Relaxed structures: P4/mmm MnPt(101) on P4/mmm MnPd(101)

1 cell of MnPt(101) on 1 of MnPd(101), with [1-1-1] along [1-1-1]; the film is strained by +0.6% and −0.6% in the plane and +0.0% along its normal. The learned potential PET-MAD placed the film on the substrate, for up to three pairs of terminations. DFT then relaxed up to 6 Å on each side of the interface, with the rest of the substrate held and the rest of the film rigid, and the same atoms of each slab alone.

The interface (24 Mn, 12 Pd and 12 Pt atoms), relaxed in r2SCAN+rVV10:
48
Lattice="5.395 0 0 2.4016 4.831 0 0 0 38.4" pbc="T T F"
Mn 0.313 0.194 6.966
Pd 3.011 0.194 6.966
Pd 1.514 2.61 6.966
Mn 4.211 2.61 6.966
Mn 1.81 1.121 9.197
Pd 4.507 1.121 9.197
Pd 3.011 3.537 9.197
Mn 5.708 3.537 9.197
Mn 3.306 2.049 11.427
Pd 6.004 2.049 11.427
Pd 4.507 4.464 11.427
Mn 7.205 4.464 11.427
Mn 0.901 0.559 13.657
Pd 3.6 0.56 13.657
Pd 2.104 2.975 13.657
Mn 4.8 2.974 13.657
Mn 2.388 1.48 15.884
Pd 5.082 1.478 15.888
Pd 3.586 3.894 15.888
Mn 6.286 3.896 15.884
Mn 3.871 2.399 18.12
Pd 6.571 2.401 18.091
Pd 5.074 4.816 18.091
Mn 7.769 4.815 18.12
Pt 4.138 0.895 20.324
Pt 2.642 3.311 20.324
Mn 1.441 0.896 20.352
Mn 5.34 3.311 20.352
Mn 2.918 1.811 22.574
Pt 5.612 1.808 22.572
Pt 4.115 4.224 22.572
Mn 6.817 4.226 22.574
Mn 0.481 0.301 24.813
Pt 3.181 0.302 24.797
Pt 1.684 2.717 24.797
Mn 4.38 2.716 24.813
Mn 1.948 1.21 27.038
Pt 4.646 1.21 27.038
Pt 3.149 3.626 27.038
Mn 5.846 3.626 27.038
Mn 3.409 2.116 29.272
Pt 6.107 2.116 29.272
Pt 4.61 4.531 29.272
Mn 7.308 4.531 29.272
Mn 0.973 0.606 31.507
Pt 3.67 0.606 31.507
Pt 2.173 3.021 31.507
Mn 4.871 3.021 31.507

The slab of P4/mmm MnPd(101) alone (12 Mn and 12 Pd atoms), relaxed in r2SCAN+rVV10:
24
Lattice="5.395 0 0 2.4016 4.831 0 0 0 25.6" pbc="T T F"
Mn 0.313 0.194 7.224
Pd 3.011 0.194 7.224
Pd 1.514 2.61 7.224
Mn 4.211 2.61 7.224
Mn 1.81 1.121 9.454
Pd 4.507 1.121 9.454
Pd 3.011 3.537 9.454
Mn 5.708 3.537 9.454
Mn 3.306 2.049 11.685
Pd 6.004 2.049 11.685
Pd 4.507 4.464 11.685
Mn 7.205 4.464 11.685
Mn 0.906 0.562 13.921
Pd 3.6 0.559 13.91
Pd 2.103 2.975 13.91
Mn 4.805 2.977 13.921
Pd 5.09 1.482 16.14
Pd 3.593 3.898 16.14
Mn 2.4 1.487 16.165
Mn 6.298 3.903 16.165
Pd 2.751 0.034 18.309
Pd 1.255 2.449 18.309
Mn 0.036 0.022 18.409
Mn 3.935 2.438 18.409

The strained slab of P4/mmm MnPt(101) alone (12 Mn and 12 Pt atoms), relaxed in r2SCAN+rVV10:
24
Lattice="5.395 0 0 2.4016 4.831 0 0 0 25.6" pbc="T T F"
Mn 2.49 1.53 7.142
Mn 6.38 3.958 7.142
Pt 5.169 1.526 7.286
Pt 3.667 3.939 7.289
Mn 0.115 0.07 9.433
Mn 4.016 2.48 9.433
Pt 2.827 0.075 9.462
Pt 1.333 2.492 9.459
Mn 1.569 0.969 11.681
Pt 4.267 0.967 11.694
Pt 2.771 3.384 11.693
Mn 5.469 3.382 11.681
Mn 3.026 1.871 13.917
Pt 5.724 1.871 13.917
Pt 4.227 4.286 13.917
Mn 6.925 4.286 13.917
Mn 0.589 0.361 16.152
Pt 3.287 0.361 16.152
Pt 1.79 2.776 16.152
Mn 4.488 2.776 16.152
Mn 2.051 1.266 18.387
Pt 4.748 1.266 18.387
Pt 3.251 3.682 18.387
Mn 5.949 3.682 18.387
